Relaxed structures from a DFT study of CH2NH adsorbed on Si-terminated PtSi(011) (axes b < a < c)

They can include metastable forms and reference structures, such as a clean host or a free molecule. Learned potentials proposed many of the starting structures, and made any amorphous part.

A slab (CH3NPt48Si48), relaxed in rev-vdW-DF2 with the first 48 atoms held:
101
Lattice="13.2958 0 0 -5.9615 11.8844 0 0 0 25" pbc="T T F"
Si 6.135 1.099 6
Si 12.101 1.52 6
Si 1.321 4.07 6
Si 7.286 4.491 6
Si -3.494 7.041 6
Si 2.472 7.462 6
Si 4.988 10.012 6
Si -2.342 10.433 6
Pt 3.877 0.831 6.859
Pt 8.06 2.352 6.859
Pt -0.938 3.802 6.859
Pt 3.245 5.323 6.859
Pt 7.544 6.773 6.859
Pt -1.569 8.294 6.859
Pt 2.729 9.744 6.859
Pt 6.912 11.265 6.859
Pt 10.164 0.376 7.21
Pt 1.167 1.826 7.21
Pt 5.35 3.347 7.21
Pt 9.648 4.797 7.21
Pt 0.535 6.318 7.21
Pt 4.834 7.768 7.21
Pt -4.279 9.289 7.21
Pt 0.019 10.739 7.21
Si 7.906 0.108 8.069
Si 10.422 2.658 8.069
Si 3.091 3.079 8.069
Si 5.607 5.629 8.069
Si -1.723 6.051 8.069
Si 0.793 8.601 8.069
Si 6.758 9.022 8.069
Si -4.021 11.572 8.069
Si 4.608 0.151 9.099
Si 7.124 2.701 9.099
Si -0.206 3.122 9.099
Si 2.31 5.672 9.099
Si 8.275 6.093 9.099
Si -2.505 8.643 9.099
Si 3.461 9.065 9.099
Si 5.977 11.615 9.099
Pt 0.567 0.984 9.958
Pt 4.866 2.433 9.958
Pt 9.049 3.955 9.958
Pt 0.051 5.405 9.958
Pt 4.234 6.926 9.958
Pt 8.533 8.376 9.958
Pt -0.58 9.897 9.958
Pt 3.719 11.347 9.958
Pt 2.13 3.478 10.227
Pt -3.285 10.855 10.248
Pt 6.961 0.47 10.26
Pt 11.172 1.962 10.262
Pt 6.357 4.924 10.303
Pt -2.678 6.417 10.265
Pt 1.543 7.908 10.266
Pt 5.812 9.391 10.279
Si 2.865 1.302 10.977
Si 8.941 1.641 11.132
Si -1.984 4.271 11.117
Si 4.131 4.612 11.135
Si 6.511 7.242 11.131
Si -0.686 7.573 11.126
Si 1.711 10.208 11.111
Si 7.793 10.544 11.172
Si -0.469 1.213 12.309
Si 5.538 1.631 12.278
Si 7.977 4.187 12.316
Si 0.703 4.634 12.27
Si 3.252 7.171 12.289
Si 9.169 7.588 12.306
Si -1.584 10.074 12.266
Si 4.416 10.567 12.302
Pt 1.543 2.421 12.851
Pt 3.591 0.364 12.986
Pt 9.995 5.395 13.028
Pt 0.404 11.315 13.014
Pt 10.523 0.982 13.073
Pt 0.914 6.918 13.051
Pt 5.227 8.401 13.065
Pt -3.936 9.877 13.13
Pt 7.822 1.9 13.217
Pt -1.252 3.403 13.195
Pt 3.028 4.888 13.213
Pt 7.195 6.332 13.217
Pt -1.804 7.826 13.211
Pt 2.443 9.331 13.191
Pt 5.633 3.847 13.25
Pt 6.735 10.869 13.314
Si 1.44 0.281 14.142
Si 3.594 2.628 14.136
Si 9.759 3.161 14.165
Si -1.01 5.68 14.162
Si 4.929 6.138 14.19
Si 7.471 8.637 14.182
Si 0.154 9.072 14.153
Si 2.646 11.614 14.163
N 3.151 1.938 15.682
C 1.917 1.132 15.857
H 1.074 1.766 16.178
H 3.846 1.788 16.412
H 2.091 0.361 16.623

A slab (CH3NPt48Si48), relaxed in rev-vdW-DF2 with the first 48 atoms held:
101
Lattice="13.2958 0 0 -5.9615 11.8844 0 0 0 25" pbc="T T F"
Si 6.135 1.099 6
Si 12.101 1.52 6
Si 1.321 4.07 6
Si 7.286 4.491 6
Si -3.494 7.041 6
Si 2.472 7.462 6
Si 4.988 10.012 6
Si -2.342 10.433 6
Pt 3.877 0.831 6.859
Pt 8.06 2.352 6.859
Pt -0.938 3.802 6.859
Pt 3.245 5.323 6.859
Pt 7.544 6.773 6.859
Pt -1.569 8.294 6.859
Pt 2.729 9.744 6.859
Pt 6.912 11.265 6.859
Pt 10.164 0.376 7.21
Pt 1.167 1.826 7.21
Pt 5.35 3.347 7.21
Pt 9.648 4.797 7.21
Pt 0.535 6.318 7.21
Pt 4.834 7.768 7.21
Pt -4.279 9.289 7.21
Pt 0.019 10.739 7.21
Si 7.906 0.108 8.069
Si 10.422 2.658 8.069
Si 3.091 3.079 8.069
Si 5.607 5.629 8.069
Si -1.723 6.051 8.069
Si 0.793 8.601 8.069
Si 6.758 9.022 8.069
Si -4.021 11.572 8.069
Si 4.608 0.151 9.099
Si 7.124 2.701 9.099
Si -0.206 3.122 9.099
Si 2.31 5.672 9.099
Si 8.275 6.093 9.099
Si -2.505 8.643 9.099
Si 3.461 9.065 9.099
Si 5.977 11.615 9.099
Pt 0.567 0.984 9.958
Pt 4.866 2.433 9.958
Pt 9.049 3.955 9.958
Pt 0.051 5.405 9.958
Pt 4.234 6.926 9.958
Pt 8.533 8.376 9.958
Pt -0.58 9.897 9.958
Pt 3.719 11.347 9.958
Pt 6.957 0.468 10.259
Pt 11.179 1.969 10.262
Pt 2.127 3.448 10.272
Pt 6.363 4.94 10.267
Pt -2.673 6.415 10.267
Pt 1.549 7.911 10.264
Pt 5.805 9.386 10.262
Pt -3.27 10.877 10.258
Si 2.837 1.295 11.087
Si 8.95 1.636 11.127
Si -1.968 4.269 11.121
Si 4.115 4.636 11.098
Si 6.511 7.245 11.126
Si -0.68 7.578 11.119
Si 1.703 10.211 11.123
Si 7.793 10.553 11.123
Si -0.415 1.218 12.302
Si 5.567 1.617 12.272
Si 8.058 4.189 12.285
Si 0.727 4.611 12.28
Si 3.249 7.18 12.291
Si 9.203 7.577 12.29
Si -1.563 10.121 12.284
Si 4.396 10.563 12.296
Pt 10.551 0.987 13.046
Pt 5.716 3.94 13.027
Pt 10.037 5.393 13.043
Pt 0.919 6.919 13.045
Pt 5.227 8.378 13.049
Pt -3.892 9.882 13.033
Pt 1.549 2.43 13.103
Pt 0.407 11.335 13.052
Pt 3.568 0.413 13.166
Pt 7.848 1.899 13.218
Pt -1.219 3.4 13.201
Pt 3.027 4.908 13.201
Pt 7.245 6.352 13.197
Pt -1.785 7.835 13.199
Pt 2.438 9.341 13.203
Pt 6.703 10.811 13.21
Si 3.823 2.729 13.981
Si 1.308 0.158 14.172
Si 9.792 3.145 14.166
Si -0.985 5.688 14.17
Si 4.967 6.128 14.185
Si 7.495 8.651 14.172
Si 0.159 9.073 14.168
Si 2.683 11.632 14.177
N 4.119 2.465 15.762
H 5.96 3.373 15.968
H 3.384 1.941 16.252
C 5.148 2.843 16.471
H 5.191 2.624 17.538
